Relaxed structures from a DFT study of NH3 adsorbed on Ge(100)-(2×1), with one Cl on each dimer atom

They can include metastable forms and reference structures, such as a clean host or a free molecule. Learned potentials proposed many of the starting structures, and made any amorphous part.

A slab (Cl8Ge56H19N), relaxed in r2SCAN+rVV10 with the first 32 atoms held:
84
Lattice="11.3135 0 0 0 11.3135 0 0 0 28" pbc="T T F"
H 3.676 0.848 5.005
H 9.331 0.846 5
H 4.809 1.98 5.005
H 10.467 1.982 5
H 0.846 3.675 5
H 6.505 3.676 5.005
H 1.982 4.811 5
H 7.637 4.809 5.005
H 3.675 6.503 5
H 9.333 6.505 5.005
H 4.811 7.639 5
H 10.465 7.637 5.005
H 0.848 9.333 5.005
H 6.503 9.331 5
H 1.98 10.465 5.005
H 7.639 10.467 5
Ge 2.828 0 5.937
Ge 8.485 0 5.937
Ge 0 2.828 5.937
Ge 5.657 2.828 5.937
Ge 2.828 5.657 5.937
Ge 8.485 5.657 5.937
Ge 0 8.485 5.937
Ge 5.657 8.485 5.937
Ge 1.414 1.414 7.351
Ge 7.071 1.414 7.351
Ge 4.243 4.243 7.351
Ge 9.899 4.243 7.351
Ge 1.414 7.071 7.351
Ge 7.071 7.071 7.351
Ge 4.243 9.899 7.351
Ge 9.899 9.899 7.351
Ge 11.294 0.021 8.75
Ge 2.819 2.841 8.757
Ge 8.492 2.818 8.763
Ge 0.031 5.634 8.759
Ge 5.645 5.666 8.757
Ge 2.851 8.454 8.758
Ge 8.464 8.504 8.75
Ge 5.667 11.306 8.763
Ge 4.269 1.452 10.12
Ge 7.033 4.216 10.12
Ge 9.899 7.068 10.078
Ge 1.416 9.899 10.078
Ge 9.902 1.419 10.229
Ge 1.442 4.245 10.246
Ge 4.239 7.043 10.246
Ge 7.065 9.896 10.229
Ge 2.833 0.004 11.437
Ge 8.48 5.651 11.438
Ge 11.294 8.505 11.446
Ge 5.535 2.949 11.572
Ge 8.468 0.016 11.666
Ge 0.016 2.834 11.676
Ge 2.827 5.657 11.747
Ge 5.65 8.469 11.676
Ge 6.982 1.502 12.934
Ge 1.486 1.35 12.985
Ge 9.844 4.307 12.973
Ge 7.134 6.998 12.985
Ge 1.322 7.161 12.992
Ge 9.939 9.859 12.975
Ge 4.176 9.953 12.973
Ge 4.171 4.312 13.353
Ge 5.183 0.477 14.223
Ge 8.006 3.301 14.223
Ge 10.739 6.211 14.221
Ge 8.978 7.998 14.23
Ge 2.272 9.058 14.221
Ge 0.485 10.819 14.231
Ge 3.365 2.2 14.304
Ge 6.283 5.119 14.304
N 3.113 5.37 15.276
H 2.116 5.212 15.41
H 3.271 6.367 15.411
H 3.568 4.914 16.063
Cl 8.557 2.758 16.233
Cl 5.727 11.239 16.232
Cl 11.183 5.68 16.282
Cl 8.51 8.532 16.261
Cl 2.804 8.614 16.282
Cl 11.265 11.287 16.261
Cl 2.796 2.388 16.395
Cl 6.095 5.687 16.395

A slab (Cl8Ge56H19N), relaxed in r2SCAN+rVV10 with the first 32 atoms held:
84
Lattice="11.3135 0 0 0 11.3135 0 0 0 28" pbc="T T F"
H 3.676 0.848 5.005
H 9.331 0.846 5
H 4.809 1.98 5.005
H 10.467 1.982 5
H 0.846 3.675 5
H 6.505 3.676 5.005
H 1.982 4.811 5
H 7.637 4.809 5.005
H 3.675 6.503 5
H 9.333 6.505 5.005
H 4.811 7.639 5
H 10.465 7.637 5.005
H 0.848 9.333 5.005
H 6.503 9.331 5
H 1.98 10.465 5.005
H 7.639 10.467 5
Ge 2.828 0 5.937
Ge 8.485 0 5.937
Ge 0 2.828 5.937
Ge 5.657 2.828 5.937
Ge 2.828 5.657 5.937
Ge 8.485 5.657 5.937
Ge 0 8.485 5.937
Ge 5.657 8.485 5.937
Ge 1.414 1.414 7.351
Ge 7.071 1.414 7.351
Ge 4.243 4.243 7.351
Ge 9.899 4.243 7.351
Ge 1.414 7.071 7.351
Ge 7.071 7.071 7.351
Ge 4.243 9.899 7.351
Ge 9.899 9.899 7.351
Ge 0.022 5.641 8.749
Ge 5.672 11.291 8.749
Ge 11.298 0.015 8.761
Ge 8.51 2.803 8.751
Ge 2.808 2.853 8.759
Ge 5.633 5.681 8.761
Ge 2.844 8.47 8.767
Ge 8.461 8.505 8.76
Ge 4.238 1.403 10.085
Ge 7.077 4.237 10.076
Ge 9.91 7.076 10.086
Ge 1.412 9.902 10.117
Ge 9.903 1.41 10.241
Ge 1.425 4.271 10.24
Ge 7.042 9.887 10.24
Ge 4.237 7.076 10.255
Ge 5.678 2.803 11.439
Ge 8.51 5.636 11.439
Ge 2.84 0.001 11.493
Ge -0.001 8.474 11.493
Ge 0.013 2.849 11.67
Ge 2.825 5.68 11.727
Ge 5.633 8.487 11.728
Ge 8.464 11.3 11.669
Ge 1.467 1.382 12.995
Ge 7.026 1.469 12.996
Ge 4.315 4.146 12.956
Ge 9.844 4.288 12.997
Ge 7.167 6.998 12.958
Ge 9.93 9.846 12.995
Ge 1.363 7.165 13.075
Ge 4.148 9.949 13.075
Ge 3.373 2.305 14.236
Ge 7.911 3.401 14.196
Ge 6.075 5.237 14.248
Ge 9.007 7.941 14.238
Ge 0.453 10.86 14.223
Ge 5.15 0.523 14.255
Ge 10.79 6.163 14.256
Ge 2.224 9.089 14.354
Cl 4.373 6.941 14.85
Cl 11.119 0.199 16.178
Cl 5.677 0.065 16.299
Cl 8.437 2.879 16.273
Cl 3.022 2.987 16.278
N 6.109 5.179 16.299
Cl 11.249 5.637 16.3
Cl 8.323 8.296 16.276
Cl 2.385 8.929 16.502
H 5.173 4.925 16.615
H 6.31 6.121 16.634
H 6.798 4.515 16.664

A slab (Cl8Ge56H19N), relaxed in r2SCAN+rVV10 with the first 32 atoms held:
84
Lattice="11.3135 0 0 0 11.3135 0 0 0 28" pbc="T T F"
H 3.676 0.848 5.005
H 9.331 0.846 5
H 4.809 1.98 5.005
H 10.467 1.982 5
H 0.846 3.675 5
H 6.505 3.676 5.005
H 1.982 4.811 5
H 7.637 4.809 5.005
H 3.675 6.503 5
H 9.333 6.505 5.005
H 4.811 7.639 5
H 10.465 7.637 5.005
H 0.848 9.333 5.005
H 6.503 9.331 5
H 1.98 10.465 5.005
H 7.639 10.467 5
Ge 2.828 0 5.937
Ge 8.485 0 5.937
Ge 0 2.828 5.937
Ge 5.657 2.828 5.937
Ge 2.828 5.657 5.937
Ge 8.485 5.657 5.937
Ge 0 8.485 5.937
Ge 5.657 8.485 5.937
Ge 1.414 1.414 7.351
Ge 7.071 1.414 7.351
Ge 4.243 4.243 7.351
Ge 9.899 4.243 7.351
Ge 1.414 7.071 7.351
Ge 7.071 7.071 7.351
Ge 4.243 9.899 7.351
Ge 9.899 9.899 7.351
Ge 0.024 5.641 8.749
Ge 11.298 0.015 8.761
Ge 8.51 2.803 8.75
Ge 2.809 2.852 8.76
Ge 5.633 5.68 8.762
Ge 2.844 8.469 8.766
Ge 8.461 8.505 8.76
Ge 5.671 11.293 8.75
Ge 4.238 1.406 10.089
Ge 7.076 4.235 10.076
Ge 9.912 7.075 10.084
Ge 1.412 9.901 10.116
Ge 9.903 1.411 10.24
Ge 1.428 4.27 10.241
Ge 7.043 9.889 10.238
Ge 4.237 7.074 10.256
Ge 5.677 2.806 11.445
Ge 8.514 5.633 11.434
Ge 2.839 -0.001 11.493
Ge 0 8.474 11.492
Ge 0.014 2.848 11.669
Ge 2.828 5.678 11.732
Ge 5.633 8.488 11.724
Ge 8.464 11.302 11.669
Ge 7.168 6.996 12.945
Ge 1.468 1.382 12.994
Ge 7.025 1.468 12.999
Ge 4.317 4.147 12.971
Ge 9.845 4.286 12.996
Ge 9.931 9.849 12.992
Ge 1.364 7.165 13.075
Ge 4.15 9.948 13.074
Ge 3.369 2.303 14.243
Ge 7.913 3.399 14.197
Ge 9.005 7.941 14.226
Ge 0.453 10.861 14.222
Ge 5.148 0.521 14.258
Ge 6.088 5.246 14.253
Ge 10.789 6.165 14.254
Ge 2.224 9.09 14.352
Cl 4.366 6.927 14.857
Cl 11.107 0.195 16.174
Cl 5.675 0.053 16.3
Cl 8.438 2.877 16.274
Cl 2.993 2.962 16.28
N 6.242 5.302 16.299
Cl 11.237 5.65 16.303
Cl 8.315 8.29 16.27
Cl 2.386 8.928 16.5
H 6.583 6.231 16.551
H 6.877 4.588 16.668
H 5.308 5.193 16.691
